Relaxed structures from a DFT study of interstitial H in amorphous Ga-Zn oxide (Ga:Zn = 5:1)

They can include metastable forms and reference structures, such as a clean host or a free molecule. Learned potentials proposed many of the starting structures, and made any amorphous part.

A periodic cell (Ga60HO102Zn12, charge +1), relaxed in HSE06:
175
Lattice="12.803 0 0 0 12.803 0 0 0 12.803" pbc="T T T"
O 2.421 8.223 0.009
O 0.483 2.082 0.052
Zn 11.803 10.628 0.075
O 10.202 1.522 0.22
Ga 9.583 3.232 0.229
Ga 2.456 9.997 0.262
Ga 3.867 7.213 0.398
O 7.568 6.344 0.538
O 5.397 0.187 0.586
O 9.123 11.775 0.718
Ga 2.198 2.184 0.802
O 11.09 4.208 0.802
O 10.399 9.28 0.794
O 12.65 7.267 0.902
Ga 6.797 7.989 0.852
O 5.478 4.19 1.003
Ga 7.213 12.468 0.987
Ga 5.816 2.082 1.141
O 11.958 12.274 1.228
O 2.342 0.374 1.397
O 3.886 10.52 1.417
O 1.094 10.57 1.381
Ga 10.28 0.184 1.517
O 8.344 3.62 1.532
Ga 7.036 4.949 1.56
Zn 1.095 5.855 1.575
O 5.112 7.996 1.643
Ga 4.025 12.351 1.62
Ga 8.717 10.078 1.652
O 3.029 6.121 1.849
Ga 11.351 8.052 1.897
O 7.341 1.305 1.979
O 4.343 2.225 2.211
O 1.904 3.375 2.185
Zn 3.824 4.188 2.249
Ga 0.786 12.393 2.182
O 7.964 8.495 2.307
O 7.159 11.185 2.32
Ga 10.974 4.968 2.492
O 10.213 6.7 2.607
Ga 4.368 9.254 2.82
Ga 8.634 2.349 2.953
O 12.668 5.362 3.03
Ga 1.086 9.62 3.03
H 10.881 10.14 2.994
O 9.963 0.959 3.12
O 0.087 1.156 3.128
O 9.987 10.559 3.092
O 7.232 5.717 3.192
O 12.178 9.04 3.193
Ga 8.554 7.098 3.317
O 2.624 8.631 3.271
O 4.7 12.583 3.311
O 10.084 3.77 3.499
Ga 3.295 6.675 3.632
Ga 1.223 2.549 3.686
O 1.193 11.387 3.764
Ga 4.352 1.471 3.905
O 4.369 5.054 3.921
Ga 6.274 11.578 3.924
O 4.79 7.666 4.234
O 5.169 10.116 4.269
Ga 11.392 0.845 4.399
Ga 6.186 6.473 4.534
O 2.787 2.183 4.61
O 8.159 2.611 4.722
Ga 0.284 5.284 4.811
O 1.922 6.173 4.81
Ga 9.788 10.588 4.936
O 5.397 2.52 4.992
O 7.802 7.375 4.954
O 0.45 3.47 5.093
O 6.557 0.07 5.197
Ga 9.738 3.422 5.274
O 7.959 10.691 5.258
O 10.81 12.043 5.365
Ga 1.468 12.219 5.36
Ga 4.717 4.176 5.523
O 0.09 0.622 5.624
O 10.941 2.122 5.686
O 3.088 0.054 5.812
Ga 4.636 9.057 5.786
Ga 6.946 1.807 5.878
O 10.156 9.075 5.874
O 11.967 6.075 6.019
O 5.796 5.572 6.084
Zn 8.109 8.817 6.162
O 0.947 8.477 6.334
Ga 2.127 7.054 6.407
Zn 11.73 8.093 6.447
Ga 3.056 1.981 6.53
O 9.562 4.676 6.537
Ga 12.651 2.301 6.596
O 3.846 7.563 6.646
O 3.399 10.251 6.585
Ga 7.379 11.881 6.637
O 0.728 11.284 6.816
O 3.539 3.798 6.864
Ga 11.82 12.085 6.915
O 6.121 8.633 6.954
O 8.101 0.724 7.103
Ga 4.012 12.083 7.193
O 6.623 3.057 7.303
Ga 1.758 9.834 7.276
O 5.681 11.382 7.335
Ga 11.189 5.064 7.368
O 1.499 1.787 7.487
Ga 5.495 6.806 7.503
O 4.415 1.204 7.595
Zn 7.972 4.429 7.722
O 12.237 3.62 7.832
O 1.704 6.158 7.927
O 7.936 10.587 7.985
O 12.077 0.644 8.207
O 7.202 6.154 8.188
O 10.922 11.065 8.272
O 11.985 7.627 8.404
Zn 3.159 4.861 8.469
O 9.421 8.283 8.53
Ga 6.189 9.994 8.481
Ga 5.523 2.295 8.574
O 2.848 11.967 8.705
Ga 1.265 0.346 8.753
Ga 8.456 1.33 8.811
O 9.093 3.042 8.823
Ga 9.473 10.114 8.835
O 4.456 6.315 8.971
Ga 0.891 7.416 8.96
O 1.605 9.181 9.016
O 10.524 5.438 9.081
Ga 7.903 7.448 9.199
Zn 0.477 3.156 9.422
O 6.743 1.268 9.537
Ga 10.635 7.217 9.623
O 6.503 8.519 9.598
Ga 11.331 12.357 9.605
O 9.525 0.239 9.833
O 0.372 11.842 9.784
O 4.56 3.194 9.891
Ga 10.202 3.846 10.015
O 2.079 4.145 9.953
O 1.515 1.545 10.138
O 5.377 10.749 10.072
Ga 3.853 11.719 10.27
Ga 1.179 10.359 10.383
Ga 3.138 2.2 10.583
Ga 5.098 6.532 10.647
O 1.063 6.872 10.708
O 8.8 7.068 10.734
O 9.259 10.303 10.662
O 4.282 0.6 10.8
O 11.797 3.311 10.79
O 6.211 5.128 11.023
Ga 6.092 0.828 11.214
Ga 2.032 5.381 11.27
O 11.188 7.752 11.256
Zn 6.235 9.507 11.311
O 2.67 10.863 11.408
Ga 9.161 12.014 11.416
O 9.133 4.04 11.498
O 11.142 12.108 11.502
Zn 7.985 5.573 11.593
Ga 5.091 3.884 11.813
Zn 9.46 8.676 11.838
O 0.261 9.643 11.777
O 3.748 5.737 11.853
O 5.299 7.824 11.947
O 7.42 12.531 11.89
Ga 0.082 7.809 11.982
O 6.215 2.405 12.164
Zn 12.027 0.808 12.319
O 3.364 2.861 12.32
Ga 12.474 3.693 12.478
O 0.978 4.912 12.665
O 7.598 9.381 12.724

A periodic cell (Ga60HO102Zn12, charge +1), relaxed in r2SCAN:
175
Lattice="12.803 0 0 0 12.803 0 0 0 12.803" pbc="T T T"
O 2.42 8.18 0.028
O 0.421 2.084 0.058
Zn 11.819 10.632 0.109
Ga 9.56 3.113 0.235
Ga 3.922 7.223 0.35
Ga 2.369 9.97 0.251
O 10.098 1.395 0.387
O 5.354 0.226 0.589
O 7.67 6.368 0.56
O 9.036 11.749 0.637
O 11.05 4.193 0.738
Ga 2.145 2.18 0.771
O 12.653 7.319 0.906
Ga 6.853 7.988 0.896
O 10.437 9.284 0.859
O 5.481 4.284 0.997
Ga 7.173 12.466 0.955
Ga 5.835 2.083 1.158
O 11.94 12.257 1.292
O 2.305 0.368 1.4
O 3.837 10.521 1.394
O 8.339 3.61 1.546
Ga 7.081 4.959 1.536
Zn 1.126 5.907 1.517
O 1.045 10.504 1.468
O 5.147 8.006 1.619
Ga 3.996 12.353 1.617
Ga 8.698 10.109 1.692
O 3.067 6.115 1.823
Ga 10.186 12.67 1.807
O 7.339 1.281 2.018
Ga 11.405 8.115 1.982
O 4.392 2.278 2.246
O 1.937 3.368 2.176
Zn 3.826 4.199 2.224
O 7.018 11.142 2.248
Ga 0.763 12.384 2.231
Ga 11.005 4.969 2.42
O 7.961 8.522 2.446
O 10.269 6.718 2.609
Ga 4.413 9.297 2.777
O 12.722 5.315 2.92
O 9.861 11.011 2.902
Ga 8.656 2.367 2.983
Ga 1.121 9.607 3.13
O 9.988 1.044 3.197
O 0.119 1.16 3.179
O 7.28 5.764 3.197
Ga 8.628 7.089 3.337
O 2.683 8.643 3.277
O 4.657 12.578 3.323
O 10.091 3.86 3.501
O 12.357 8.713 3.465
Ga 3.262 6.762 3.572
Ga 1.27 2.549 3.685
O 1.167 11.381 3.825
Ga 4.387 1.48 3.915
O 4.448 5.045 3.935
Ga 6.276 11.594 3.901
O 4.837 7.67 4.163
Ga 5.94 6.23 4.342
O 5.152 10.137 4.273
Ga 11.387 0.949 4.469
O 2.833 2.213 4.636
Ga 0.307 5.29 4.706
Ga 9.799 10.74 4.692
O 8.2 2.714 4.762
O 1.967 6.152 4.752
O 5.458 2.512 4.992
O 0.498 3.503 5.074
O 6.588 0.104 5.156
O 8.195 7.204 5.161
O 7.949 10.7 5.169
Ga 9.777 3.597 5.298
O 10.766 12.145 5.4
Ga 1.408 12.272 5.4
Zn 11.883 8.189 5.463
Ga 4.791 4.121 5.598
O 10.219 9.178 5.556
O 0.067 0.707 5.699
O 10.942 2.263 5.738
H 8.614 6.475 5.675
O 11.953 6.194 5.766
Ga 4.655 9.076 5.778
O 3.04 0.066 5.87
Ga 7.012 1.832 5.887
O 5.896 5.559 6.043
O 0.984 8.488 6.179
Zn 8.258 8.948 6.19
Ga 2.162 7.059 6.347
O 9.588 4.948 6.488
Ga 3.039 1.984 6.562
Ga 12.648 2.461 6.612
O 3.9 7.535 6.563
O 3.396 10.23 6.645
Ga 7.39 11.876 6.576
O 0.667 11.295 6.822
O 3.576 3.799 6.899
O 6.172 8.639 6.899
Ga 11.768 12.14 6.96
O 8.108 0.702 7.103
Ga 1.693 9.829 7.228
Ga 4.003 12.075 7.221
O 6.642 3.112 7.295
O 5.697 11.384 7.306
Ga 11.286 5.425 7.414
Ga 5.571 6.819 7.442
O 1.472 1.89 7.535
O 4.418 1.215 7.613
O 12.261 3.853 7.799
Zn 8.081 4.444 7.762
O 1.786 6.163 7.871
O 7.986 10.506 7.872
O 7.266 6.181 8.147
O 12.062 0.687 8.277
O 10.923 11.096 8.328
O 11.955 7.049 8.355
Ga 6.211 9.981 8.446
Zn 3.227 4.89 8.481
O 9.493 8.293 8.521
Ga 5.534 2.338 8.562
O 9.132 2.985 8.732
O 2.829 11.977 8.726
Ga 1.24 0.396 8.793
Ga 8.457 1.297 8.818
O 4.528 6.34 8.923
Ga 0.854 7.314 8.923
O 1.399 9.143 8.949
Ga 9.485 10.124 8.869
O 10.2 5.416 9.087
Ga 7.963 7.45 9.199
Zn 0.491 3.232 9.367
O 6.74 1.299 9.53
O 6.553 8.525 9.588
Ga 10.608 7.141 9.668
Ga 11.344 12.384 9.681
O 0.384 11.864 9.826
O 9.523 0.257 9.89
O 4.581 3.235 9.901
O 2.106 4.184 9.927
Ga 10.168 3.805 9.986
O 5.405 10.745 10.044
O 1.507 1.604 10.158
Ga 3.875 11.721 10.275
Ga 1.186 10.355 10.354
Ga 3.143 2.236 10.582
Ga 5.181 6.571 10.598
O 11.808 3.374 10.725
O 1.103 6.892 10.702
O 9.171 10.313 10.675
O 4.269 0.62 10.792
O 8.824 7.116 10.788
O 6.281 5.162 11.017
Ga 6.07 0.875 11.205
O 11.261 7.905 11.171
Ga 2.065 5.392 11.268
Zn 6.314 9.535 11.307
O 2.702 10.807 11.381
O 9.088 3.926 11.492
Ga 9.139 12.031 11.469
Zn 8.068 5.554 11.601
O 11.131 12.07 11.555
Ga 5.108 3.948 11.821
O 3.805 5.732 11.816
O 5.329 7.852 11.915
Zn 9.504 8.721 11.868
O 0.369 9.684 11.853
O 7.344 12.522 11.852
Ga 0.131 7.84 11.984
O 6.213 2.445 12.182
O 3.346 2.881 12.331
Ga 12.459 3.705 12.429
Zn 11.877 0.802 12.528
O 0.978 4.923 12.642
O 7.646 9.362 12.769

A periodic cell (Ga60HO102Zn12, charge +1), relaxed in HSE06:
175
Lattice="12.803 0 0 0 12.803 0 0 0 12.803" pbc="T T T"
O 2.418 8.191 0.042
O 0.42 2.09 0.054
Zn 11.809 10.644 0.102
Ga 9.556 3.124 0.246
Ga 3.919 7.233 0.332
Ga 2.377 9.976 0.259
O 10.091 1.408 0.399
O 5.364 0.216 0.608
O 7.641 6.365 0.561
O 9.041 11.751 0.641
O 11.052 4.188 0.748
Ga 2.137 2.175 0.769
O 12.641 7.321 0.894
Ga 6.875 7.995 0.934
O 10.434 9.288 0.864
O 5.485 4.27 1.001
Ga 7.181 12.465 0.961
Ga 5.841 2.07 1.163
O 11.941 12.264 1.296
O 2.31 0.371 1.406
O 3.834 10.529 1.405
Ga 7.077 4.957 1.543
Zn 1.119 5.914 1.503
O 1.05 10.517 1.462
O 8.334 3.611 1.558
O 5.149 8.031 1.587
Ga 3.999 12.357 1.628
Ga 8.714 10.116 1.698
O 3.065 6.12 1.82
Ga 10.188 12.675 1.811
O 7.351 1.282 2.014
Ga 11.4 8.112 1.976
O 1.949 3.351 2.18
Zn 3.828 4.193 2.225
Ga 0.765 12.388 2.231
O 4.411 2.27 2.257
O 7.033 11.146 2.257
Ga 11.008 4.971 2.424
O 7.985 8.523 2.453
O 10.265 6.715 2.599
Ga 4.406 9.289 2.776
O 12.722 5.318 2.921
O 9.863 11.024 2.908
Ga 8.661 2.363 2.986
Ga 1.114 9.619 3.118
O 10.004 1.054 3.194
O 0.13 1.158 3.188
O 7.262 5.788 3.193
Ga 8.634 7.083 3.348
O 2.671 8.654 3.266
O 4.658 12.574 3.334
O 12.359 8.715 3.447
O 10.082 3.876 3.503
Ga 3.238 6.776 3.556
Ga 1.285 2.541 3.689
O 1.162 11.386 3.821
Ga 4.397 1.477 3.92
O 4.433 5.022 3.945
Ga 6.273 11.589 3.901
O 4.819 7.658 4.124
Ga 5.897 6.211 4.321
O 5.157 10.121 4.27
Ga 11.396 0.953 4.472
O 2.839 2.188 4.642
Ga 0.315 5.293 4.703
O 1.962 6.171 4.75
Ga 9.809 10.756 4.698
O 8.212 2.701 4.766
O 5.464 2.502 5.001
O 0.519 3.509 5.066
O 6.604 0.095 5.151
O 8.267 7.198 5.17
O 7.966 10.701 5.181
Ga 9.783 3.595 5.295
O 10.771 12.16 5.406
Ga 1.404 12.273 5.398
Zn 11.892 8.192 5.459
Ga 4.801 4.109 5.608
O 10.245 9.206 5.561
O 0.072 0.711 5.699
O 10.964 2.278 5.725
H 8.679 6.467 5.679
O 11.961 6.191 5.766
Ga 4.661 9.095 5.792
O 3.033 0.053 5.881
Ga 7.019 1.824 5.889
O 5.891 5.565 6.027
O 0.991 8.501 6.184
Zn 8.287 8.947 6.182
Ga 2.171 7.082 6.338
O 9.601 4.935 6.491
O 3.913 7.541 6.534
Ga 3.041 1.972 6.566
Ga 12.666 2.47 6.6
Ga 7.391 11.872 6.577
O 3.395 10.229 6.662
O 0.662 11.295 6.814
O 3.585 3.784 6.899
O 6.175 8.641 6.896
Ga 11.77 12.142 6.965
O 8.095 0.7 7.11
Ga 1.688 9.839 7.235
Ga 4 12.072 7.23
O 6.641 3.104 7.296
O 5.694 11.378 7.299
Ga 11.296 5.419 7.414
Ga 5.58 6.823 7.43
O 1.473 1.879 7.529
O 4.42 1.207 7.614
O 12.277 3.854 7.789
Zn 8.084 4.442 7.762
O 1.794 6.199 7.863
O 7.986 10.519 7.881
O 7.266 6.183 8.143
O 12.066 0.678 8.283
O 10.919 11.1 8.329
O 11.954 7.042 8.36
Ga 6.219 9.99 8.447
Zn 3.205 4.898 8.461
O 9.49 8.299 8.524
Ga 5.532 2.331 8.561
O 2.829 11.984 8.734
Ga 1.236 0.397 8.797
Ga 8.453 1.296 8.822
O 9.12 2.985 8.758
O 4.533 6.33 8.901
Ga 0.849 7.324 8.922
Ga 9.484 10.129 8.871
O 1.388 9.152 8.95
O 10.213 5.41 9.087
Ga 7.959 7.455 9.188
Zn 0.49 3.235 9.374
O 6.738 1.299 9.533
O 6.565 8.537 9.572
Ga 10.598 7.137 9.66
Ga 11.341 12.381 9.68
O 0.383 11.864 9.827
O 9.518 0.253 9.885
O 4.578 3.206 9.91
O 2.095 4.207 9.915
Ga 10.16 3.811 9.999
O 5.395 10.736 10.04
O 1.52 1.609 10.15
Ga 3.87 11.706 10.278
Ga 1.176 10.356 10.361
Ga 3.159 2.201 10.593
Ga 5.142 6.538 10.589
O 11.8 3.378 10.731
O 1.094 6.906 10.702
O 9.186 10.319 10.675
O 4.277 0.596 10.809
O 8.812 7.107 10.771
O 6.254 5.149 11.024
Ga 6.077 0.871 11.205
O 11.239 7.89 11.169
Ga 2.047 5.399 11.26
Zn 6.281 9.495 11.304
O 2.692 10.801 11.383
O 9.091 3.942 11.508
Ga 9.139 12.032 11.465
Zn 8.042 5.559 11.597
O 11.126 12.087 11.552
Ga 5.098 3.929 11.828
O 3.782 5.724 11.817
O 0.344 9.681 11.843
O 5.279 7.843 11.869
Zn 9.486 8.717 11.861
O 7.354 12.532 11.863
Ga 0.104 7.844 11.974
O 6.203 2.432 12.189
O 3.344 2.865 12.332
Ga 12.453 3.706 12.431
Zn 11.862 0.813 12.542
O 0.968 4.923 12.633
O 7.637 9.349 12.768

A periodic cell (Ga60HO102Zn12, charge +1), relaxed in r2SCAN:
175
Lattice="12.803 0 0 0 12.803 0 0 0 12.803" pbc="T T T"
O 0.417 2.091 0.068
Zn 11.81 10.638 0.089
Ga 9.546 3.165 0.207
O 10.061 1.433 0.349
Ga 2.464 9.998 0.271
Ga 3.876 7.216 0.363
O 5.334 0.239 0.539
O 7.629 6.376 0.469
O 9.02 11.748 0.612
Ga 2.146 2.2 0.776
O 11.04 4.204 0.775
Ga 6.843 7.997 0.881
O 10.457 9.31 0.909
Ga 7.149 12.473 0.916
O 5.483 4.256 0.97
Ga 5.807 2.129 1.108
O 0.033 7.4 1.117
O 11.911 12.255 1.27
O 2.284 0.375 1.364
O 1.04 10.499 1.372
O 3.872 10.531 1.412
O 8.302 3.626 1.498
Ga 7.06 5.003 1.528
Zn 1.124 5.804 1.633
O 5.137 8.005 1.613
Ga 3.975 12.379 1.568
Ga 8.688 10.129 1.696
O 3.059 6.14 1.829
Ga 10.159 12.672 1.787
O 7.29 1.295 1.97
Ga 11.419 8.121 2.023
O 4.316 2.277 2.165
O 1.88 3.414 2.16
Zn 3.826 4.225 2.213
O 6.975 11.172 2.234
Ga 0.742 12.397 2.187
O 7.975 8.532 2.354
Ga 10.948 4.978 2.459
O 10.263 6.742 2.647
Ga 4.439 9.255 2.818
Ga 8.612 2.365 2.919
O 9.78 11.054 2.92
O 12.657 5.287 3.016
Ga 1.168 9.597 3.037
O 0.078 1.171 3.122
O 9.959 1.055 3.157
O 7.254 5.803 3.154
O 2.705 8.624 3.266
O 4.581 12.629 3.291
Ga 8.619 7.156 3.382
O 10.026 3.837 3.494
O 12.412 8.752 3.473
Ga 3.334 6.689 3.64
Ga 1.193 2.576 3.66
O 1.198 11.38 3.745
Ga 6.139 11.669 3.832
Ga 4.298 1.539 3.859
O 4.351 5.05 3.916
O 4.849 7.686 4.23
O 5.168 10.152 4.273
Ga 11.374 0.897 4.412
O 2.758 2.241 4.596
Ga 6.244 6.508 4.554
O 8.111 2.663 4.696
Ga 9.8 10.677 4.7
Ga 0.281 5.257 4.792
O 1.89 6.202 4.773
O 5.373 2.506 4.984
O 7.86 7.358 5.028
O 6.633 0.031 5.13
O 0.436 3.465 5.104
Ga 9.695 3.457 5.262
O 10.284 8.999 5.284
O 10.821 12.074 5.331
Ga 1.43 12.235 5.344
Zn 11.98 8.181 5.366
Ga 4.727 4.185 5.524
O 8.128 10.583 5.513
O 0.083 0.667 5.623
O 10.906 2.168 5.708
O 3.041 0.093 5.805
Ga 6.936 1.797 5.847
Ga 4.628 9.088 5.802
O 11.986 6.149 5.974
O 5.802 5.588 6.081
Zn 8.492 8.719 6.209
Ga 2.079 7.037 6.4
O 0.869 8.452 6.384
Ga 3.026 2.006 6.517
O 9.541 4.731 6.532
O 3.318 10.27 6.508
Ga 12.625 2.312 6.609
O 3.789 7.555 6.599
Ga 7.374 11.854 6.649
O 0.665 11.285 6.782
O 3.517 3.832 6.856
Ga 11.761 12.099 6.914
O 6.031 8.645 7.027
O 8.064 0.747 7.068
O 5.615 11.337 7.231
Ga 3.977 12.097 7.167
O 6.58 3.094 7.256
Ga 11.185 5.098 7.311
Ga 1.711 9.858 7.251
O 1.481 1.832 7.51
Ga 5.469 6.832 7.49
O 4.389 1.221 7.582
Zn 7.934 4.433 7.702
O 12.231 3.667 7.813
O 1.605 6.166 7.939
O 9.228 8.502 8.082
O 12.042 0.671 8.203
O 7.186 6.147 8.202
H 11.466 8.287 8.177
O 7.782 10.927 8.307
O 10.869 11.079 8.265
Ga 5.496 2.334 8.544
Zn 3.148 4.862 8.473
Ga 6.137 10.003 8.487
Ga 1.241 0.36 8.747
O 2.808 11.962 8.678
Ga 8.417 1.291 8.792
O 9.065 3.017 8.768
Ga 9.355 10.214 8.841
O 4.407 6.345 8.947
O 11.882 7.79 8.894
Ga 0.951 7.465 9.01
Ga 7.974 7.527 9.026
O 1.603 9.21 9.005
O 10.595 5.385 9.094
Zn 0.462 3.143 9.403
O 6.705 1.302 9.51
O 6.559 8.508 9.625
Ga 11.314 12.373 9.63
O 0.34 11.828 9.735
O 9.506 0.256 9.857
O 4.533 3.241 9.868
O 2.049 4.149 9.934
Ga 10.192 3.742 9.973
O 1.491 1.543 10.145
Ga 10.711 6.891 10.099
O 5.267 10.677 10.069
Ga 3.795 11.72 10.261
Ga 1.118 10.365 10.397
Ga 3.115 2.22 10.568
Ga 5.144 6.603 10.584
O 8.904 7.136 10.579
O 1.042 6.855 10.729
O 9.343 10.253 10.694
O 4.239 0.613 10.759
O 11.789 3.281 10.772
O 6.243 5.182 10.969
Ga 6.045 0.851 11.18
Ga 2.038 5.354 11.28
Zn 6.265 9.521 11.307
O 2.595 10.898 11.429
Ga 9.145 12.006 11.439
O 9.152 4.06 11.471
Zn 8.018 5.617 11.513
O 11.137 12.114 11.522
O 11.208 7.431 11.715
O 0.126 9.585 11.696
Ga 5.082 3.96 11.78
O 3.772 5.719 11.818
O 7.331 12.488 11.81
O 5.256 7.861 11.917
Zn 9.533 8.707 11.949
O 6.185 2.445 12.121
Ga 0.223 7.785 12.149
O 3.314 2.894 12.304
Zn 11.845 0.84 12.501
Ga 12.441 3.708 12.469
O 0.925 4.967 12.664
O 2.401 8.224 12.737
O 7.646 9.341 12.701

A periodic cell (Ga60HO102Zn12, charge +1), relaxed in HSE06:
175
Lattice="12.803 0 0 0 12.803 0 0 0 12.803" pbc="T T T"
O 0.414 2.091 0.065
Zn 11.793 10.649 0.084
Ga 9.541 3.172 0.215
Ga 2.462 10.002 0.279
O 10.054 1.442 0.359
Ga 3.871 7.223 0.359
O 7.605 6.369 0.47
O 5.341 0.226 0.56
O 9.022 11.747 0.619
Ga 2.136 2.188 0.771
O 11.039 4.2 0.779
Ga 6.852 7.997 0.891
O 10.455 9.314 0.915
Ga 7.155 12.47 0.925
O 5.483 4.242 0.969
Ga 5.814 2.111 1.115
O 0 7.389 1.084
O 11.913 12.259 1.274
O 2.288 0.372 1.37
O 1.048 10.505 1.386
O 3.865 10.536 1.421
O 8.297 3.624 1.506
Ga 7.051 4.995 1.532
Zn 1.122 5.83 1.617
O 5.138 8.025 1.592
Ga 3.977 12.379 1.583
Ga 8.699 10.135 1.707
O 3.06 6.147 1.831
Ga 10.162 12.673 1.791
O 7.304 1.292 1.967
Ga 11.417 8.122 2.018
O 4.34 2.269 2.18
O 1.895 3.386 2.162
Zn 3.824 4.215 2.211
O 6.988 11.175 2.246
Ga 0.746 12.389 2.192
O 7.991 8.531 2.345
Ga 10.957 4.978 2.459
O 10.266 6.741 2.643
Ga 4.433 9.249 2.817
Ga 8.618 2.36 2.921
O 9.786 11.062 2.927
O 12.664 5.287 3.008
Ga 1.174 9.602 3.045
O 0.093 1.159 3.135
O 7.243 5.813 3.148
O 9.976 1.063 3.154
O 2.707 8.627 3.273
O 4.583 12.626 3.303
Ga 8.619 7.145 3.364
O 10.019 3.852 3.493
O 12.425 8.738 3.457
Ga 3.342 6.679 3.642
Ga 1.215 2.558 3.663
O 1.192 11.379 3.755
Ga 6.136 11.661 3.837
Ga 4.316 1.537 3.867
O 4.324 5.032 3.921
O 4.857 7.676 4.21
O 5.164 10.143 4.272
Ga 11.383 0.903 4.416
O 2.77 2.215 4.604
Ga 6.259 6.526 4.563
O 8.125 2.651 4.697
Ga 9.81 10.696 4.707
Ga 0.294 5.254 4.78
O 1.889 6.214 4.772
O 5.383 2.507 4.992
O 7.882 7.36 5.015
O 6.641 0.029 5.126
O 0.462 3.466 5.09
Ga 9.701 3.459 5.255
O 10.312 9.031 5.294
O 10.823 12.092 5.343
Ga 1.425 12.238 5.35
Zn 11.987 8.172 5.355
Ga 4.727 4.185 5.521
O 8.145 10.592 5.52
O 0.084 0.67 5.63
O 10.929 2.189 5.693
O 3.034 0.08 5.821
Ga 6.944 1.796 5.848
Ga 4.623 9.095 5.807
O 11.991 6.133 5.96
O 5.795 5.595 6.07
Zn 8.53 8.722 6.194
Ga 2.077 7.055 6.391
O 0.873 8.465 6.377
Ga 3.031 1.996 6.524
O 9.552 4.717 6.536
O 3.318 10.264 6.532
Ga 12.646 2.326 6.593
O 3.791 7.552 6.575
Ga 7.372 11.857 6.646
O 0.659 11.286 6.781
O 3.527 3.821 6.855
Ga 11.762 12.105 6.924
O 6.015 8.646 7.028
O 8.057 0.748 7.072
O 5.613 11.34 7.226
Ga 3.973 12.093 7.178
O 6.586 3.085 7.263
Ga 11.194 5.092 7.306
Ga 1.703 9.865 7.254
O 1.483 1.822 7.505
Ga 5.466 6.835 7.486
O 4.39 1.216 7.586
Zn 7.936 4.432 7.703
O 12.249 3.67 7.801
O 1.608 6.196 7.932
O 9.223 8.513 8.088
O 12.045 0.662 8.215
O 7.18 6.152 8.191
H 11.485 8.358 8.207
O 7.779 10.935 8.299
O 10.869 11.076 8.271
Ga 5.497 2.328 8.544
Zn 3.125 4.87 8.454
Ga 6.138 10.013 8.482
O 2.806 11.97 8.689
Ga 1.236 0.364 8.752
Ga 8.417 1.294 8.792
O 9.063 3.016 8.788
Ga 9.345 10.226 8.84
O 4.406 6.338 8.936
O 11.876 7.762 8.855
Ga 0.944 7.472 9.014
Ga 7.961 7.535 9.011
O 1.575 9.219 9.006
O 10.614 5.375 9.094
Zn 0.463 3.151 9.408
O 6.708 1.305 9.513
O 6.571 8.532 9.605
Ga 11.311 12.368 9.632
O 0.34 11.835 9.747
O 9.502 0.25 9.852
O 4.533 3.214 9.88
O 2.042 4.172 9.926
Ga 10.19 3.749 9.985
O 1.505 1.552 10.137
Ga 10.688 6.901 10.066
O 5.26 10.674 10.061
Ga 3.795 11.711 10.265
Ga 1.119 10.374 10.403
Ga 3.132 2.19 10.577
Ga 5.1 6.56 10.592
O 8.888 7.118 10.554
O 1.033 6.868 10.732
O 9.341 10.264 10.689
O 4.251 0.593 10.775
O 11.786 3.286 10.777
O 6.219 5.163 10.978
Ga 6.056 0.848 11.179
Ga 2.021 5.36 11.277
Zn 6.238 9.487 11.298
O 2.597 10.89 11.431
Ga 9.141 12.009 11.436
O 9.152 4.066 11.481
Zn 7.998 5.614 11.508
O 11.126 12.123 11.521
O 11.183 7.472 11.669
O 0.131 9.6 11.706
Ga 5.077 3.932 11.79
O 3.749 5.714 11.824
O 7.34 12.498 11.823
O 5.229 7.842 11.889
Zn 9.512 8.715 11.94
O 6.181 2.429 12.132
Ga 0.187 7.799 12.129
O 3.315 2.874 12.306
Zn 11.83 0.845 12.516
Ga 12.437 3.705 12.472
O 0.921 4.958 12.661
O 7.636 9.327 12.691
O 2.401 8.233 12.755
